Relaxed structures from a DFT study of a free-standing (001) film of 4 cation layers cut from polar orthorhombic (Pca21) Hf0.5Zr0.5O2; polar axis c, Hf and Zr in alternate planes, with 2 H2O taken up on each face and 1 × (H⁺ taken off on the positive face and H⁺ added on the negative face) per 26 Å² cell

They can include metastable forms, forms that only their symmetry keeps from distorting, and reference structures, such as a clean host or a free molecule. Many lattices were held, and may come from another functional. Learned potentials proposed many of the starting structures, and made any amorphous part.

A film (8 H, 4 Hf, 20 O and 4 Zr atoms), relaxed in r2SCAN+rVV10:
36
Lattice="5.0381 0 0 -0.0016 5.2489 0 0 0 26.2" pbc="T T F"
H 2.621 3.926 6.981
O 2.16 1.398 7.922
H 1.44 2.07 7.935
O 2.864 4.075 7.898
H 4.017 5.218 8.133
O 4.621 0.625 8.568
O 0.402 3.29 8.715
Zr 3.69 2.444 9.157
Hf 1.38 5.025 9.185
O 2.759 3.887 10.402
O 2.315 1.218 10.451
O 4.629 1.953 11.076
O 0.406 4.61 11.093
Hf 3.694 0.177 11.718
Zr 1.339 2.791 11.675
O 2.311 1.385 12.994
O 2.723 4.024 12.969
O 0.383 3.3 13.547
O 4.669 0.68 13.553
Zr 3.707 2.46 14.224
Hf 1.332 5.073 14.221
O 2.713 3.861 15.517
O 2.263 1.222 15.552
O 0.257 4.483 15.985
O 4.671 1.879 16.059
Zr 1.326 2.822 16.719
Hf 3.66 0.18 16.761
O 2.717 1.771 18.041
O 2.263 4.389 17.97
H 1.531 4.95 18.306
H 4.151 2.607 18.403
O 4.922 0.203 18.49
O 0.028 2.948 18.589
H 4.956 3.936 18.783
H 2.347 1.591 18.91
H 4.673 0.773 19.219

A film (8 H, 4 Hf, 20 O and 4 Zr atoms), relaxed in r2SCAN+rVV10:
36
Lattice="5.0381 0 0 -0.0016 5.2489 0 0 0 25.9" pbc="T T F"
H 2.636 3.913 7.005
O 2.17 1.382 7.944
O 2.875 4.06 7.924
H 1.451 2.054 7.959
H 4.027 5.204 8.165
O 4.63 0.611 8.603
O 0.414 3.274 8.753
Zr 3.697 2.432 9.185
Hf 1.392 5.013 9.213
O 2.769 3.878 10.426
O 2.323 1.209 10.47
O 4.632 1.946 11.116
O 0.418 4.602 11.127
Hf 3.7 0.165 11.744
Zr 1.346 2.781 11.702
O 2.313 1.363 13.002
O 2.732 4.006 12.985
O 4.668 0.656 13.594
O 0.399 3.287 13.6
Zr 3.707 2.444 14.242
Hf 1.348 5.06 14.248
O 2.282 1.23 15.533
O 2.734 3.872 15.527
O 4.668 1.895 16.089
O 0.338 4.515 16.098
Zr 1.36 2.781 16.734
Hf 3.676 0.178 16.779
O 2.298 1.339 18.028
O 2.696 3.969 18.03
H 0.619 0.304 18.484
O 4.708 0.469 18.582
O 0.247 2.924 18.712
H 4.507 3.511 18.705
H 4.94 1.955 18.783
H 2.608 1.64 18.886
H 2.395 4.258 18.895

A film (8 H, 4 Hf, 20 O and 4 Zr atoms), relaxed in r2SCAN+rVV10:
36
Lattice="5.0381 0 0 -0.0016 5.2489 0 0 0 26.2" pbc="T T F"
H 2.457 1.127 6.982
O 2.185 1.377 7.87
O 2.899 4.032 8.041
H 1.034 2.561 8.094
H 4.043 5.158 8.212
O 4.685 0.615 8.535
O 0.474 3.187 8.616
Zr 3.622 2.47 9.131
Hf 1.475 4.986 9.14
O 2.318 1.202 10.377
O 2.723 3.834 10.501
O 0.364 4.548 11.008
O 4.63 1.936 11.062
Hf 3.708 0.162 11.693
Zr 1.313 2.772 11.7
O 2.324 1.372 12.972
O 2.731 4.03 13
O 4.696 0.681 13.519
O 0.386 3.306 13.552
Zr 3.708 2.454 14.212
Hf 1.346 5.075 14.226
O 2.282 1.222 15.541
O 2.732 3.854 15.528
O 4.69 1.871 16.043
O 0.273 4.483 15.987
Zr 1.337 2.821 16.716
Hf 3.674 0.177 16.758
O 2.733 1.77 18.032
O 2.277 4.389 17.971
H 1.546 4.949 18.308
H 4.161 2.607 18.394
O 4.936 0.204 18.487
O 0.037 2.949 18.58
H 4.967 3.937 18.775
H 2.365 1.587 18.901
H 4.685 0.771 19.218
